Relaxed surfaces of RuFeP (P-62m)

Miller indices refer to the conventional cell with roughly a = 6.1 Å, c = 3.5 Å. A slab's termination, or an adsorbate's site, needn't be the most stable one. Unless it was free, the lattice is the bulk crystal's, which may come from another functional.

A (11-21) slab (15 Fe, 15 P and 15 Ru atoms, net moment 48.2 μB), relaxed in r2SCAN with the first 15 atoms held:
45
Lattice="7.0798 0 0 -0.9121 7.0208 0 0 0 24.8353" pbc="T T F"
Ru 2.462 2.803 10.605
P 0.876 0.997 10.682
P 6.168 4.334 11.839
P 3.504 6.675 11.839
Fe 4.77 2.189 12.066
Fe 1.557 5.012 12.066
Ru 2.462 0.654 12.456
Ru 0.331 2.526 12.456
Fe 5.972 6.798 12.543
Ru 4.214 4.797 12.919
P 2.628 2.991 12.996
P 6.168 1.648 14.154
P 0.84 6.329 14.154
Fe 6.522 4.184 14.38
Fe 3.308 7.007 14.38
P 2.696 0.325 7.3
P -0.025 2.715 7.3
Fe 4.879 1.04 7.657
Fe 0.403 4.973 7.657
Fe 2.501 2.847 7.895
Ru 5.087 3.682 7.894
Ru 2.996 5.519 7.894
Ru 0.676 0.77 8.221
P 5.278 6.008 8.264
P 4.444 2.376 9.595
P 1.783 4.713 9.595
Fe 2.994 0.218 9.755
Fe -0.169 2.998 9.755
Ru 5.674 0.524 10.149
Ru -0.212 5.694 10.149
Fe 4.237 4.823 10.213
Fe 1.594 1.815 14.826
Ru 4.23 2.636 14.913
Ru 2.069 4.535 14.913
P 4.425 5.037 15.163
Ru 6.024 6.857 15.33
P 3.38 1.179 16.681
P 0.734 3.504 16.681
Fe 5.665 1.757 16.904
Ru 5.701 4.372 16.898
Fe 1.013 5.844 16.904
Ru 3.601 6.217 16.898
Fe 3.14 3.574 17.139
Ru 1.189 1.354 17.25
P 5.825 6.63 17.736

A (21-31) slab (18 Fe, 18 P and 18 Ru atoms, net moment 58.2 μB), relaxed in r2SCAN with the first 21 atoms held:
54
Lattice="7.0798 0 0 0.8398 9.3073 0 0 0 24.779" pbc="T T F"
Ru 2.462 2.983 10.469
Ru 5.659 0.669 10.585
P 3.504 7.041 10.702
P 0.876 1.254 10.993
Ru 1.55 8.162 11.051
P 6.168 4.774 11.284
Fe 1.557 5.487 11.335
Fe 5.972 7.336 11.353
Fe 4.77 2.753 12.037
Ru 4.214 5.49 12.215
Ru 0.331 3.176 12.331
P 4.416 0.24 12.448
P 2.628 3.761 12.739
Ru 2.462 1.362 12.797
P 0.84 7.281 13.03
Fe 6.884 0.535 13.099
Fe 3.308 7.994 13.081
Fe 6.522 5.26 13.783
Ru 5.966 7.998 13.961
Ru 2.083 5.683 14.077
P 6.168 2.747 14.194
P 7.045 2.067 7.322
P 4.954 5.561 7.592
Ru 5.195 3.299 7.822
Fe 2.407 2.286 7.944
P 3.553 9.166 7.91
Fe 4.98 0.611 8.027
Ru 0.646 0.367 8.687
P 1.673 4.422 8.768
Ru 4.817 7.519 8.821
Fe 2.042 6.694 8.888
Ru 6.714 5.461 9.195
P 7.1 7.9 9.19
Fe 3.951 5.002 9.544
P 4.417 2.334 9.635
Fe 6.96 2.902 9.626
Fe 2.985 0.256 10.306
P 4.308 6.414 14.427
Fe 4.265 1.277 14.624
P 1.633 0.463 14.702
Fe 1.49 3.059 14.786
Ru 4.331 3.947 14.855
Fe 1.194 7.783 15.52
Ru 6.737 1.084 15.713
Ru 3.912 8.456 15.821
P 0.913 5.482 16.123
Ru 5.803 6.278 16.192
P 6.112 8.752 16.368
Fe 6.699 3.552 16.46
Fe 3.088 6.269 16.54
Fe 1.98 1.344 16.85
Ru 4.444 2.052 16.923
Ru 2.3 3.807 16.92
P 4.552 4.4 17.204

A (20-21) slab (30 Fe, 30 P and 30 Ru atoms, net moment 98.3 μB), relaxed in r2SCAN with the first 28 atoms held:
90
Lattice="9.3451 0 0 -4.0363 11.6012 0 0 0 25.0314" pbc="T T F"
P 0.636 3.473 10.747
P -1.382 9.273 10.747
Fe 7.447 3.899 10.809
Fe 5.429 9.699 10.809
Ru 4.771 3.394 11.455
Ru 2.752 9.194 11.455
Fe 2.359 2.128 12.1
Fe 0.34 7.929 12.1
P 0.636 0.221 12.162
P -1.382 6.022 12.162
Ru -0.306 2.278 12.445
Ru -2.324 8.079 12.445
P 6.636 2.309 12.516
Fe 5.429 5.777 12.516
P 4.618 8.109 12.516
Fe 3.411 11.578 12.516
Ru 4.771 0.793 12.586
Ru 2.752 6.593 12.586
P 3.291 4.396 12.869
Fe 0.757 4.822 12.931
P 1.272 10.197 12.869
Fe -1.261 10.623 12.931
Ru 7.425 4.317 13.577
Ru 5.407 10.118 13.577
Fe 5.013 3.052 14.222
Fe 2.995 8.852 14.222
P 3.291 1.145 14.284
P 1.272 6.945 14.284
Ru -0.321 1.584 7.537
Fe 6.649 0.104 7.953
P 1.634 0.335 8.01
P 2.808 4.286 8.025
Fe 4.545 5.958 8.001
P 0.81 10.099 8.046
P -0.476 6.301 8.12
P 7.116 2.575 8.348
P 5.112 8.301 8.328
Ru 3.985 0.564 8.404
Ru 1.938 6.36 8.426
Fe -0.009 3.861 8.481
Ru 6.991 4.907 8.506
Fe -2.152 9.483 8.499
Ru 4.934 10.628 8.469
Fe 4.783 3.206 8.709
Fe 2.775 8.977 8.704
Ru 2.037 2.462 9.171
Ru 0.087 8.294 9.222
Fe -2.398 7.272 9.72
Fe -0.363 1.298 9.952
P 5.415 5.146 10.136
P 3.389 10.939 10.133
Ru 6.289 1.37 10.203
Ru 4.297 7.151 10.254
Ru 0.013 5.698 10.404
Ru -2 11.494 10.378
P 3.855 1.456 10.481
Fe 2.699 4.817 10.457
P 1.854 7.239 10.506
Fe 0.673 10.65 10.484
P -0.008 3.351 14.538
P -2.016 9.163 14.538
Fe 0.845 0.928 14.568
Ru 2.395 3.276 14.629
Fe -1.204 6.739 14.56
Ru 0.373 9.066 14.644
Ru 7.494 1.782 14.831
Ru 5.461 7.561 14.775
P 5.828 5.291 14.894
P 3.834 11.091 14.901
Fe 5.432 0.042 15.07
Fe 3.314 6.01 15.315
Ru 0.738 5.27 15.81
Ru -1.222 11.084 15.861
Fe 7.513 4.147 16.328
Fe 5.554 9.949 16.325
Ru 4.733 4.119 16.52
Fe 1.759 7.603 16.525
Fe 3.542 1.844 16.556
Ru 0.467 2.591 16.612
Ru -1.553 8.395 16.62
Ru 2.836 9.896 16.575
P 6.088 2.215 16.685
P 4.127 7.955 16.707
P 2.399 4.041 16.916
P 1.078 0.435 17.017
P -0.947 6.231 16.988
Fe 6.002 6.45 17.029
P 0.436 9.668 17.004
Fe 8.009 0.589 17.082
Ru 5.212 0.252 17.489

A (10-10) slab (12 Fe, 12 P and 12 Ru atoms, net moment 39.5 μB), relaxed in r2SCAN with the first 12 atoms held:
36
Lattice="7.0798 0 0 3.576 6.1102 0 0 0 25.0577" pbc="T T F"
Ru 4.618 2.648 11.808
Ru 9.945 5.703 11.808
P 2.664 1.528 12.163
P 7.992 4.583 12.163
Fe 7.275 2.142 12.529
Fe 5.523 5.197 12.529
Fe 4.611 0.614 13.57
Fe 2.859 3.669 13.57
P 0 0 13.936
P 5.328 3.055 13.936
Ru 1.954 1.12 14.291
Ru 7.281 4.175 14.291
Fe 4.504 0.553 8
Fe 7.19 2.093 8.209
P 2.453 1.69 8.419
P 8.026 4.318 8.419
Fe 5.908 5.417 8.654
Ru 4.477 2.837 9.008
Ru 10.038 5.486 9.008
P 6.028 1.427 10.13
Fe 3.964 0.243 10.387
Ru 1.298 0.974 10.406
Ru 6.824 3.683 10.406
Fe 2.346 3.375 10.53
P 4.601 4.668 10.493
Fe 5.033 4.916 15.528
P 3.685 0.083 15.606
Ru 3.963 2.528 15.7
Ru 9.511 5.198 15.7
Fe 6.711 1.819 15.812
P 8.704 2.961 15.94
Ru 2.081 0.904 17.039
Ru 7.159 4.395 17.039
P 7.11 0.088 17.408
P 5.42 3.037 17.408
Fe 4.95 0.809 17.477

A (30-32) slab (27 Fe, 27 P and 27 Ru atoms, net moment 88.9 μB), relaxed in r2SCAN with the first 27 atoms held:
81
Lattice="6.1417 0 0 0 14.9928 0 0 0 24.9305" pbc="T T F"
Fe 1.836 11.496 10.958
Ru 0.819 13.986 10.966
P 0 1.241 11.216
Fe 2.47 1.241 11.216
P 3.071 3.74 11.216
Ru 1.433 8.737 11.216
P 3.071 13.735 11.216
Ru 0.819 3.488 11.466
Fe 1.836 5.979 11.474
Fe 4.907 5.24 12.207
Ru 3.89 7.731 12.215
Ru 4.504 2.482 12.465
P 0 7.479 12.465
P 3.071 9.978 12.465
Fe 5.54 9.978 12.465
P 0 12.477 12.465
Ru 3.89 12.225 12.715
Fe 4.907 14.716 12.723
Ru 0.819 1.475 13.465
Fe 1.836 13.977 13.457
P 3.071 1.224 13.715
P 0 3.723 13.715
Fe 2.47 3.723 13.715
P 3.071 6.221 13.715
Ru 1.433 11.219 13.715
Ru 0.819 5.97 13.965
Fe 1.836 8.461 13.972
P 3.117 5.414 7.301
Fe 4.769 0.514 7.448
P 5.958 2.603 7.421
Ru 3.773 3.212 7.572
P 6.1 7.735 7.569
Fe 5.626 4.952 7.662
Fe 5.173 9.943 7.836
Ru 4.499 12.842 7.822
Ru 3.868 7.547 7.979
Fe 1.682 9.074 8.47
P 3.062 11.186 8.503
P 0.196 13.896 8.527
Ru 1.422 6.323 8.635
Ru 0.852 11.641 8.58
P 2.99 1.327 8.653
Fe 1.54 3.665 8.797
Fe 2.481 13.858 8.774
Ru 0.776 1.124 8.964
Ru 3.853 5.179 9.631
Fe 4.882 2.729 9.775
Ru 4.51 14.951 9.908
Fe 5.528 7.433 10.037
P 6.139 5.076 10.05
P 3.013 7.416 10.065
Ru 3.882 9.707 10.103
P 0.02 10.083 10.053
Fe 4.951 12.218 10.243
Fe 4.951 7.739 14.687
Ru 3.882 10.249 14.828
P 0.02 9.873 14.878
P 3.013 12.54 14.866
Fe 5.528 12.524 14.893
P 6.139 14.88 14.88
Ru 4.51 5.006 15.023
Fe 4.882 2.234 15.155
Ru 3.853 14.777 15.299
Ru 0.776 3.839 15.967
Fe 1.54 1.299 16.134
Fe 2.481 6.099 16.156
P 2.99 3.636 16.278
Ru 1.422 13.633 16.296
P 0.196 6.06 16.404
Ru 0.852 8.316 16.351
P 3.062 8.771 16.427
Fe 1.682 10.882 16.46
Ru 3.868 12.409 16.952
Ru 4.499 7.115 17.108
Fe 5.173 10.013 17.095
Fe 5.626 0.012 17.268
Ru 3.773 1.752 17.359
P 6.1 12.221 17.361
P 5.958 2.361 17.51
Fe 4.769 4.45 17.482
P 3.117 14.543 17.63
